Relaxed structures from a DFT study of a Si vacancy near the interface of Si3N4 on Si(001)

They can include metastable forms and reference structures, such as a clean host or a free molecule. Learned potentials proposed many of the starting structures, and made any amorphous part.

A periodic cell (H18N72Si162, charge -1, net moment 1 μB), relaxed in r2SCAN:
252
Lattice="11.5491 0 0 0 11.5491 0 0.5542 0.4135 28.1478" pbc="T T T"
N 11.425 5.049 0.088
H 7.63 7 0.214
N 8.605 8.93 0.278
N 6.969 11.154 0.332
H 0.243 5.929 0.423
N 4.219 0.292 0.518
Si 9.772 0.624 0.546
N 3.982 3.963 0.496
Si 9.939 4.492 0.886
Si 2.437 3.432 1.136
Si 10.116 8.428 1.136
Si 8.301 10.412 1.196
Si 2.622 11.494 1.187
Si 5.566 3.887 1.254
Si 2.767 7.614 1.261
Si 5.672 0.029 1.414
Si 5.12 7.79 1.429
Si 9.896 2.358 2.219
Si 2.092 5.596 2.35
Si 9.843 6.307 2.38
Si 2.134 9.558 2.448
Si 5.864 5.864 2.507
Si 5.908 2.022 2.635
Si 2.245 1.756 2.674
Si 5.596 9.673 2.729
Si 11.499 9.651 3.397
Si 7.744 9.882 3.571
Si 0.151 2.043 3.733
Si 7.985 2.181 3.713
Si 0.19 5.936 3.733
Si 7.886 6.047 3.712
Si 3.941 5.761 3.87
Si 4.072 1.949 4.079
Si 3.778 9.695 4.098
Si 0.163 7.891 5.036
Si 7.867 7.965 5.039
Si 11.594 11.571 4.973
Si 7.847 0.203 5.056
Si 0.154 3.992 5.098
Si 7.912 4.091 5.094
Si 4 3.932 5.309
Si 3.937 7.701 5.256
Si 3.951 11.614 5.413
Si 9.787 7.868 6.434
Si 1.915 0.104 6.544
Si 9.752 0.107 6.468
Si 5.997 4.02 6.528
Si 9.8 4.026 6.493
Si 2.001 7.83 6.544
Si 5.954 7.86 6.477
Si 5.982 0.127 6.573
Si 2.019 3.99 6.556
Si 9.77 2.08 7.833
Si 1.986 2.06 7.896
Si 5.958 2.093 7.897
Si 2.014 5.92 7.909
Si 5.963 5.951 7.879
Si 9.781 5.956 7.858
Si 2.028 9.736 7.918
Si 5.95 9.734 7.911
Si 9.77 9.741 7.88
Si 3.973 2.093 9.211
Si 3.99 5.953 9.216
Si 3.991 9.752 9.247
Si 7.879 2.1 9.256
Si 11.646 2.102 9.281
Si 7.866 5.939 9.257
Si 11.672 5.934 9.285
Si 7.859 9.716 9.288
Si 11.678 9.726 9.298
Si 3.995 0.154 10.558
Si 3.974 4.038 10.596
Si 7.857 4.037 10.648
Si 7.866 11.702 10.57
Si 11.684 11.697 10.59
Si 11.68 4.036 10.669
Si 3.986 7.829 10.655
Si 7.848 7.802 10.7
Si 11.693 7.808 10.711
Si 2.077 0.184 11.926
Si 5.927 0.197 11.897
Si 9.773 11.653 11.944
Si 2.084 4.062 12.033
Si 5.887 4.058 11.986
Si 9.771 4.05 12.042
Si 2.09 7.821 12.086
Si 5.892 7.814 12.064
Si 9.769 7.773 12.082
Si 9.787 2.047 13.241
Si 2.122 2.093 13.319
Si 5.865 2.111 13.285
Si 9.773 9.743 13.342
Si 2.047 9.84 13.315
Si 5.955 9.848 13.264
Si 5.86 5.892 13.521
Si 2.112 5.914 13.563
Si 9.78 5.899 13.56
Si 7.838 2.015 14.513
Si 11.708 2.017 14.581
Si 4.023 10.006 14.562
Si 7.844 9.726 14.673
Si 11.682 9.767 14.714
Si 4.005 2.187 14.768
Si 7.791 5.836 14.898
Si 11.739 5.915 14.969
Si 4.004 5.916 15.084
Si 7.842 11.716 15.915
Si 4.095 8.21 15.972
Si 11.622 11.721 16.022
Si 3.996 0.275 16.111
Si 7.866 3.736 16.069
Si 11.709 3.783 16.095
Si 7.762 7.854 16.151
Si 11.81 7.968 16.256
Si 3.99 3.805 16.559
H 9.578 9.767 17.172
Si 9.665 0.664 17.306
Si 9.792 3.151 17.297
Si 9.718 8.281 17.363
Si 2.339 8.674 17.41
Si 6.019 11.708 17.377
Si 1.979 11.784 17.402
Si 5.89 8.525 17.462
Si 6.176 3.229 17.645
Si 1.807 3.319 17.739
N 6.059 10.136 18.165
N 2.094 10.246 18.268
N 6.277 1.556 18.445
N 1.633 1.644 18.478
N 2.762 7.446 18.573
H 6.375 6.69 18.831
N 5.644 7.394 18.756
N 9.811 4.01 18.88
N 6.657 4.351 18.944
N 1.344 4.54 18.947
H 11.588 7.199 18.939
H 6.763 10.097 18.913
N 4.021 5.115 19.444
Si 4.173 6.849 19.439
Si 9.928 11.138 19.442
N 11.134 9.873 19.464
Si 1.357 7.348 19.584
Si 8.233 4.088 19.688
Si 9.822 8.699 19.696
Si 11.34 4.258 19.775
Si 1.248 10.15 19.822
Si 0.802 1.371 20.058
N 10.69 0.874 20.208
Si 6.416 1.69 20.212
Si 5.373 4.312 20.192
N 8.772 10.07 20.215
Si 2.479 4.903 20.285
H 10.073 1.644 20.449
N 7.821 2.629 20.603
N 1.647 8.743 20.592
N 5.102 2.709 20.683
N 0.531 2.932 20.659
N 1.748 6.337 20.85
N 1.608 11.541 20.821
H 4.025 10.269 20.89
N 8.415 5.049 21.12
N 9.315 7.75 21.075
H 6.163 8.679 21.078
N 4.156 7.182 21.214
N 10.967 5.064 21.296
N 5.994 0.566 21.498
H 6.562 5.764 21.629
Si 2.578 7.728 21.587
N 5.793 5.107 21.665
Si 8.373 9.201 21.709
N 3.113 4.387 21.829
Si 9.619 6.14 21.777
N 6.64 9.222 21.796
N 4.004 10.398 21.903
Si 8.322 3.569 21.995
Si 4.893 1.806 22.149
Si 11.27 3.479 22.052
Si 4.314 5.714 22.245
N 9.807 2.729 22.322
Si 5.714 10.583 22.33
Si 2.67 11.472 22.26
N 3.182 1.581 22.373
Si 2.519 3.118 22.85
H 11.541 8.889 22.798
H 11.009 11.447 22.824
N 0.842 3.064 23.224
N 11.281 7.999 23.215
N 2.419 8.062 23.18
N 8.952 9.492 23.353
N 9.348 6.35 23.538
N 8.032 3.736 23.702
N 5.474 2.07 23.791
N 2.121 10.827 23.83
N 10.902 11.428 23.836
N 8.249 0.891 23.858
Si 9.15 2.345 23.85
N 4.269 5.943 23.952
Si 1.113 7.433 24.028
Si 9.794 8.054 24.035
N 6.054 10.859 24.024
N 1.35 5.783 24.168
H 4.48 7.932 24.31
Si 9.239 11.031 24.276
Si 6.61 0.905 24.424
N 3.104 3.543 24.379
Si 2.72 9.245 24.374
Si 8.453 5.189 24.581
H 0.6 5.264 24.635
N 4.365 8.851 24.73
Si 11.974 2.769 24.848
Si 2.851 5.213 24.766
Si 0.809 11.531 24.787
N 10.315 2.426 24.99
N 7.122 6.191 24.962
Si 4.491 2.812 25.054
Si 5.551 5.625 25.072
Si 5.704 9.735 25.327
N 1.443 8.452 25.4
N 1.31 1.488 25.507
N 5.239 4.131 25.835
N 10.073 8.468 25.763
N 11.84 3.999 25.982
N 8.829 10.907 25.983
N 9.068 4.602 26.122
N 7.085 8.818 26.084
N 6.618 1.13 26.176
N 11.892 10.736 26.18
N 3.948 1.71 26.254
Si 11.695 9.058 26.337
Si 6.844 7.155 26.433
Si 10.157 3.268 26.488
N 2.812 5.341 26.498
N 5.262 6.527 26.607
Si 8.737 9.306 26.63
N 4.933 10.581 26.576
Si 2.339 1.728 26.891
Si 5.085 0.661 26.955
Si 8.118 0.667 26.953
Si 1.382 4.555 27.133
Si 4.443 5.094 27.095
H 4.371 9.993 27.176
N 9.361 1.81 27.384
H 7.103 3.388 27.504
N 8.047 6.785 27.581
Si 8.582 5.159 27.689
Si 0.562 11.113 27.83
N 2.072 3.169 27.911
H 10.676 3.548 27.926
H 2.93 8.14 27.978
N 2.127 11.895 27.951
N 7.25 4.171 28.132
N 11.873 9.293 28.117

A periodic cell (H18N72Si162), relaxed in HSE06:
252
Lattice="11.5491 0 0 0 11.5491 0 0.5542 0.4135 28.1478" pbc="T T T"
N 6.919 3.771 0.008
N 11.466 5.115 0.082
N 10.934 9.026 0.117
H 7.083 6.848 0.211
N 6.739 10.767 0.232
H 0.283 6.022 0.338
N 4.181 0.215 0.544
Si 9.785 0.85 0.485
N 4.087 3.968 0.468
Si 7.404 9.216 0.592
Si 9.968 4.744 0.932
Si 2.542 3.468 1.146
Si 5.696 3.911 1.204
Si 3.064 7.685 1.247
Si 2.593 11.498 1.242
Si 5.664 11.468 1.408
Si 5.487 7.933 1.494
Si 10.227 8.697 1.733
N 8.591 9.351 1.934
Si 9.972 2.511 2.195
Si 2.267 5.659 2.326
Si 6.014 1.982 2.53
Si 5.996 5.878 2.54
Si 9.976 6.394 2.538
Si 2.294 9.542 2.506
Si 2.328 1.79 2.686
Si 5.664 9.725 2.946
Si 0.166 9.592 3.542
Si 7.88 9.661 3.576
Si 0.233 2.075 3.719
Si 8.067 2.141 3.671
Si 0.365 5.919 3.767
Si 7.996 5.973 3.796
Si 4.074 5.762 3.887
Si 4.199 1.934 4.04
Si 3.833 9.705 4.241
Si 8.049 0.107 4.968
Si 0.164 11.595 4.99
Si 0.276 3.979 5.125
Si 8.008 4.01 5.122
Si 0.289 7.823 5.138
Si 7.947 7.867 5.148
Si 4.117 3.909 5.297
Si 4.026 7.67 5.317
Si 4.058 0.105 5.458
Si 6.093 3.977 6.546
Si 9.904 3.995 6.508
Si 6.031 7.812 6.545
Si 9.885 7.814 6.497
Si 6.139 11.627 6.525
Si 9.869 11.634 6.481
Si 2.018 0.122 6.575
Si 2.14 3.959 6.57
Si 2.109 7.791 6.625
Si 9.87 2.055 7.849
Si 6.067 2.038 7.886
Si 2.074 2.053 7.936
Si 6.04 5.898 7.917
Si 9.864 5.908 7.9
Si 2.117 9.734 7.94
Si 6.041 9.719 7.921
Si 9.863 9.718 7.899
Si 2.104 5.871 7.954
Si 4.075 2.056 9.215
Si 7.968 2.08 9.266
Si 11.727 2.087 9.311
Si 0.203 5.896 9.318
Si 4.072 5.913 9.251
Si 7.942 5.908 9.287
Si 0.213 9.711 9.318
Si 4.079 9.743 9.259
Si 7.941 9.7 9.302
Si 4.05 3.999 10.613
Si 4.064 11.684 10.576
Si 7.934 11.684 10.582
Si 11.751 11.68 10.612
Si 7.922 4.01 10.671
Si 11.744 4.011 10.704
Si 0.212 7.787 10.723
Si 4.056 7.811 10.661
Si 7.912 7.784 10.713
Si 5.989 0.183 11.91
Si 2.141 11.717 11.938
Si 2.153 4.036 12.046
Si 5.948 4.038 12.006
Si 9.831 11.638 11.959
Si 9.828 4.035 12.065
Si 2.156 7.804 12.092
Si 5.951 7.8 12.075
Si 9.829 7.76 12.092
Si 9.83 2.032 13.256
Si 2.169 2.074 13.332
Si 5.906 2.094 13.298
Si 2.097 9.824 13.319
Si 5.998 9.836 13.273
Si 9.812 9.73 13.354
Si 5.903 5.879 13.53
Si 2.165 5.896 13.565
Si 9.822 5.89 13.572
Si 7.874 2.006 14.52
Si 11.75 2.01 14.586
Si 4.063 9.995 14.573
Si 7.875 9.715 14.685
Si 11.727 9.761 14.709
Si 4.041 2.171 14.779
Si 7.826 5.829 14.906
Si 11.784 5.906 14.967
Si 4.04 5.903 15.094
Si 7.856 11.711 15.918
Si 4.113 8.201 15.987
Si 11.653 11.716 16.016
Si 4.014 0.263 16.125
Si 7.869 3.728 16.072
Si 11.723 3.779 16.095
Si 7.77 7.846 16.16
Si 11.843 7.965 16.245
Si 3.995 3.794 16.559
H 9.624 9.792 17.108
Si 9.69 0.672 17.274
Si 9.796 3.149 17.287
Si 9.744 8.304 17.317
Si 2.345 8.684 17.414
Si 6.032 11.705 17.383
Si 1.988 11.787 17.414
Si 5.896 8.524 17.483
Si 6.165 3.22 17.644
Si 1.802 3.311 17.746
N 6.088 10.135 18.164
N 2.099 10.25 18.277
N 6.267 1.56 18.449
N 1.625 1.644 18.488
N 2.747 7.455 18.58
N 5.625 7.411 18.791
N 9.796 3.996 18.875
N 6.635 4.344 18.941
H 6.351 6.708 18.879
H 11.575 7.215 18.906
H 6.81 10.1 18.891
N 1.325 4.527 18.952
N 11.126 9.891 19.439
Si 9.926 11.155 19.397
N 3.996 5.131 19.456
Si 4.145 6.866 19.458
Si 1.336 7.357 19.573
Si 9.814 8.724 19.633
Si 8.212 4.077 19.674
Si 11.317 4.251 19.772
Si 1.232 10.156 19.814
Si 0.776 1.374 20.056
N 8.752 10.088 20.134
N 10.665 0.883 20.199
Si 6.387 1.712 20.211
Si 5.353 4.325 20.188
Si 2.449 4.912 20.28
H 10.043 1.658 20.396
N 7.803 2.634 20.612
N 1.611 8.745 20.589
N 5.076 2.729 20.691
N 0.496 2.931 20.671
N 1.705 6.34 20.844
N 1.571 11.545 20.827
H 3.927 10.254 20.905
N 9.286 7.779 21.002
H 6.136 8.721 21.012
N 8.384 5.054 21.094
N 4.097 7.19 21.236
N 10.927 5.065 21.285
N 5.952 0.591 21.488
H 6.507 5.799 21.629
Si 2.514 7.729 21.603
Si 8.342 9.242 21.624
N 5.756 5.124 21.663
Si 9.577 6.173 21.703
N 6.611 9.267 21.727
N 3.067 4.382 21.825
N 3.951 10.42 21.91
Si 8.3 3.584 21.99
Si 4.851 1.817 22.148
Si 11.229 3.485 22.054
Si 4.258 5.709 22.221
Si 5.669 10.608 22.285
Si 2.616 11.488 22.269
N 3.139 1.591 22.376
N 9.773 2.749 22.377
H 11.527 8.864 22.696
Si 2.475 3.121 22.847
H 10.981 11.585 22.884
N 0.795 3.053 23.237
N 11.231 8.02 23.171
N 2.316 8.105 23.189
N 8.929 9.567 23.262
N 9.26 6.448 23.428
N 7.999 3.804 23.697
N 5.406 2.069 23.805
N 8.194 0.966 23.888
Si 9.098 2.418 23.91
N 4.186 5.935 23.923
Si 9.734 8.121 23.942
N 2.03 10.867 23.855
N 10.834 11.546 23.889
Si 1.026 7.46 24.04
N 5.991 10.876 23.975
N 1.322 5.818 24.146
H 4.347 7.965 24.244
Si 9.167 11.083 24.229
Si 6.544 0.906 24.434
N 3.028 3.531 24.401
Si 8.372 5.33 24.441
Si 2.595 9.279 24.388
H 0.574 5.276 24.559
N 4.229 8.863 24.7
Si 2.802 5.216 24.759
N 6.999 6.227 24.816
Si 0.736 11.544 24.844
Si 11.979 2.767 24.867
Si 5.469 5.598 25.005
N 10.261 2.592 25.086
Si 4.424 2.791 25.071
Si 5.564 9.755 25.239
N 1.288 8.483 25.432
N 1.233 1.492 25.6
N 9.955 8.471 25.696
N 5.209 4.115 25.798
N 11.964 4.101 25.937
N 6.923 8.802 25.856
N 8.733 10.868 25.894
N 9.137 4.994 25.98
N 6.529 1.05 26.185
Si 10.306 3.825 26.235
N 11.812 10.743 26.244
N 3.883 1.712 26.307
Si 6.742 7.167 26.273
Si 11.508 9.078 26.383
N 2.834 5.36 26.499
N 5.216 6.513 26.545
Si 8.528 9.252 26.457
N 4.786 10.566 26.512
Si 7.964 0.45 26.987
Si 5.011 0.616 26.969
Si 2.291 1.736 26.968
Si 4.466 5.077 27.068
H 4.199 9.963 27.068
Si 1.451 4.605 27.172
N 7.938 6.872 27.47
Si 8.635 5.324 27.616
N 9.025 1.515 27.726
H 10.264 3.498 27.667
Si 11.976 11.137 27.889
N 2.081 3.211 27.96
H 7.766 3.222 27.969
H 3.134 8.258 27.994
N 2 11.928 28.061

A periodic cell (H18N72Si162, charge -1, net moment 1 μB), relaxed in HSE06:
252
Lattice="11.5491 0 0 0 11.5491 0 0.5542 0.4135 28.1478" pbc="T T T"
N 6.924 3.774 0.019
N 11.473 5.111 0.094
N 10.912 9.035 0.104
H 7.105 6.86 0.205
N 6.765 10.788 0.242
H 0.247 6.048 0.289
Si 9.805 0.899 0.399
N 4.186 0.213 0.546
N 4.092 3.977 0.473
Si 7.399 9.224 0.592
Si 9.969 4.723 0.943
Si 2.546 3.467 1.146
Si 5.703 3.915 1.208
Si 2.59 11.494 1.233
Si 3.055 7.684 1.253
Si 5.675 11.48 1.408
Si 5.479 7.937 1.487
Si 10.217 8.706 1.719
N 8.563 9.297 1.945
Si 9.976 2.459 2.145
Si 2.26 5.656 2.327
Si 6.022 1.988 2.538
Si 5.994 5.886 2.54
Si 9.975 6.398 2.523
Si 2.279 9.544 2.503
Si 2.328 1.786 2.684
Si 5.655 9.73 2.94
Si 0.145 9.597 3.527
Si 7.87 9.65 3.571
Si 0.22 2.065 3.695
Si 8.09 2.145 3.655
Si 0.354 5.918 3.764
Si 7.999 5.977 3.791
Si 4.069 5.765 3.885
Si 4.198 1.936 4.036
Si 3.824 9.708 4.234
Si 8.049 0.109 4.95
Si 0.165 11.593 4.977
Si 0.268 3.97 5.109
Si 8.001 4.009 5.112
Si 0.283 7.828 5.129
Si 7.942 7.865 5.149
Si 4.113 3.911 5.295
Si 4.021 7.674 5.314
Si 4.055 0.106 5.454
Si 6.091 3.981 6.541
Si 9.898 3.994 6.497
Si 6.026 7.812 6.544
Si 9.883 7.812 6.494
Si 6.141 11.628 6.513
Si 9.868 11.633 6.469
Si 2.013 0.122 6.57
Si 2.131 3.957 6.561
Si 2.101 7.792 6.62
Si 9.866 2.053 7.84
Si 6.063 2.039 7.878
Si 2.071 2.053 7.931
Si 2.099 5.87 7.946
Si 6.033 5.897 7.916
Si 9.86 5.905 7.894
Si 2.115 9.735 7.936
Si 6.038 9.722 7.915
Si 9.86 9.719 7.892
Si 4.072 2.057 9.211
Si 4.065 5.912 9.249
Si 7.964 2.079 9.259
Si 11.723 2.087 9.305
Si 0.198 5.895 9.313
Si 7.938 5.907 9.283
Si 0.209 9.712 9.314
Si 4.076 9.744 9.256
Si 7.939 9.7 9.296
Si 4.046 3.999 10.611
Si 4.061 11.685 10.573
Si 7.93 11.685 10.579
Si 11.747 11.68 10.608
Si 7.918 4.009 10.667
Si 11.741 4.01 10.7
Si 4.052 7.811 10.658
Si 7.909 7.784 10.709
Si 11.757 7.787 10.719
Si 5.986 0.184 11.908
Si 2.138 11.718 11.937
Si 2.149 4.035 12.045
Si 5.945 4.037 12.004
Si 9.828 11.639 11.956
Si 9.825 4.034 12.062
Si 2.152 7.805 12.091
Si 5.948 7.8 12.072
Si 9.825 7.76 12.089
Si 9.827 2.032 13.255
Si 2.166 2.074 13.332
Si 5.903 2.094 13.298
Si 2.094 9.824 13.319
Si 5.995 9.835 13.271
Si 9.809 9.73 13.352
Si 5.901 5.879 13.528
Si 2.161 5.897 13.564
Si 9.819 5.889 13.57
Si 7.871 2.006 14.52
Si 11.746 2.01 14.587
Si 4.06 9.995 14.572
Si 7.873 9.715 14.684
Si 11.723 9.762 14.709
Si 4.038 2.171 14.78
Si 7.824 5.828 14.907
Si 11.78 5.906 14.968
Si 4.037 5.902 15.093
Si 7.855 11.711 15.918
Si 4.11 8.2 15.987
Si 11.649 11.715 16.017
Si 4.012 0.263 16.126
Si 7.867 3.727 16.075
Si 11.72 3.778 16.097
Si 7.769 7.846 16.16
Si 11.838 7.965 16.246
Si 3.994 3.793 16.562
H 9.617 9.789 17.112
Si 9.687 0.669 17.279
Si 9.793 3.147 17.292
Si 9.741 8.303 17.323
Si 2.342 8.681 17.416
Si 6.031 11.706 17.384
Si 1.986 11.785 17.415
Si 5.894 8.523 17.483
Si 6.165 3.219 17.649
Si 1.8 3.31 17.749
N 6.087 10.135 18.164
N 2.096 10.248 18.277
N 1.623 1.642 18.488
N 6.268 1.558 18.451
N 2.747 7.453 18.579
N 5.622 7.411 18.791
N 9.793 3.995 18.877
N 6.636 4.343 18.945
H 6.353 6.714 18.888
H 11.577 7.213 18.904
H 6.805 10.099 18.895
N 1.324 4.526 18.954
N 11.125 9.886 19.438
Si 9.925 11.15 19.403
N 3.996 5.129 19.453
Si 4.143 6.864 19.462
Si 1.337 7.355 19.575
Si 9.812 8.719 19.643
Si 8.211 4.075 19.683
Si 11.316 4.249 19.777
Si 1.231 10.154 19.818
Si 0.776 1.371 20.059
N 8.754 10.084 20.141
N 10.666 0.88 20.198
Si 6.387 1.709 20.216
Si 5.351 4.323 20.192
Si 2.45 4.91 20.283
H 10.045 1.648 20.424
N 7.803 2.631 20.614
N 1.612 8.742 20.588
N 5.076 2.726 20.692
N 0.495 2.928 20.67
N 1.704 6.337 20.844
N 1.573 11.542 20.826
H 3.933 10.273 20.896
N 9.284 7.774 21.007
H 6.138 8.72 21.01
N 8.386 5.049 21.102
N 4.094 7.188 21.236
N 10.927 5.061 21.288
N 5.95 0.586 21.486
H 6.516 5.788 21.637
Si 2.511 7.727 21.609
Si 8.343 9.238 21.637
N 5.755 5.125 21.662
Si 9.579 6.169 21.718
N 6.611 9.264 21.727
N 3.071 4.381 21.823
N 3.951 10.418 21.904
Si 8.306 3.576 21.999
Si 11.231 3.481 22.059
Si 4.852 1.813 22.154
Si 4.259 5.709 22.228
Si 5.668 10.604 22.29
Si 2.617 11.483 22.275
N 3.139 1.589 22.373
N 9.778 2.738 22.374
H 11.527 8.874 22.73
Si 2.48 3.12 22.852
H 10.977 11.573 22.882
N 0.803 3.057 23.234
N 11.228 8.015 23.175
N 2.312 8.098 23.193
N 8.929 9.562 23.268
N 9.266 6.438 23.441
N 8.008 3.794 23.702
N 5.407 2.065 23.806
N 2.028 10.859 23.849
N 8.193 0.96 23.885
Si 9.106 2.406 23.916
N 4.192 5.935 23.925
N 10.835 11.536 23.887
Si 9.735 8.117 23.958
N 5.987 10.873 23.975
Si 1.023 7.455 24.051
N 1.32 5.813 24.154
Si 9.17 11.081 24.244
H 4.343 7.959 24.252
Si 6.544 0.901 24.441
N 3.038 3.535 24.398
Si 2.589 9.275 24.394
Si 8.386 5.312 24.464
H 0.584 5.276 24.602
N 4.226 8.863 24.696
Si 2.805 5.217 24.765
N 7.009 6.214 24.822
Si 0.738 11.545 24.847
Si 11.988 2.77 24.868
Si 5.476 5.593 25.011
N 10.279 2.581 25.074
Si 4.425 2.785 25.08
Si 5.563 9.752 25.244
N 1.286 8.484 25.435
N 1.257 1.493 25.576
N 9.954 8.479 25.7
N 5.208 4.112 25.803
N 6.923 8.799 25.849
N 11.961 4.094 25.942
N 8.73 10.877 25.904
N 9.144 4.959 25.997
N 6.518 1.042 26.182
N 11.819 10.75 26.244
N 3.879 1.708 26.31
Si 10.3 3.767 26.275
Si 6.748 7.165 26.274
Si 11.51 9.092 26.402
N 2.833 5.364 26.5
N 5.218 6.512 26.541
Si 8.525 9.262 26.463
N 4.781 10.56 26.515
Si 7.979 0.499 26.997
Si 5.008 0.612 26.971
Si 2.281 1.732 26.975
Si 4.465 5.078 27.072
H 4.18 9.962 27.061
Si 1.447 4.602 27.178
N 7.945 6.872 27.465
N 9.002 1.632 27.632
Si 8.646 5.324 27.63
H 10.338 3.519 27.722
Si 11.926 11.194 27.898
N 2.101 3.217 27.957
H 7.798 3.225 27.987
H 3.122 8.253 28
N 2.002 11.924 28.06
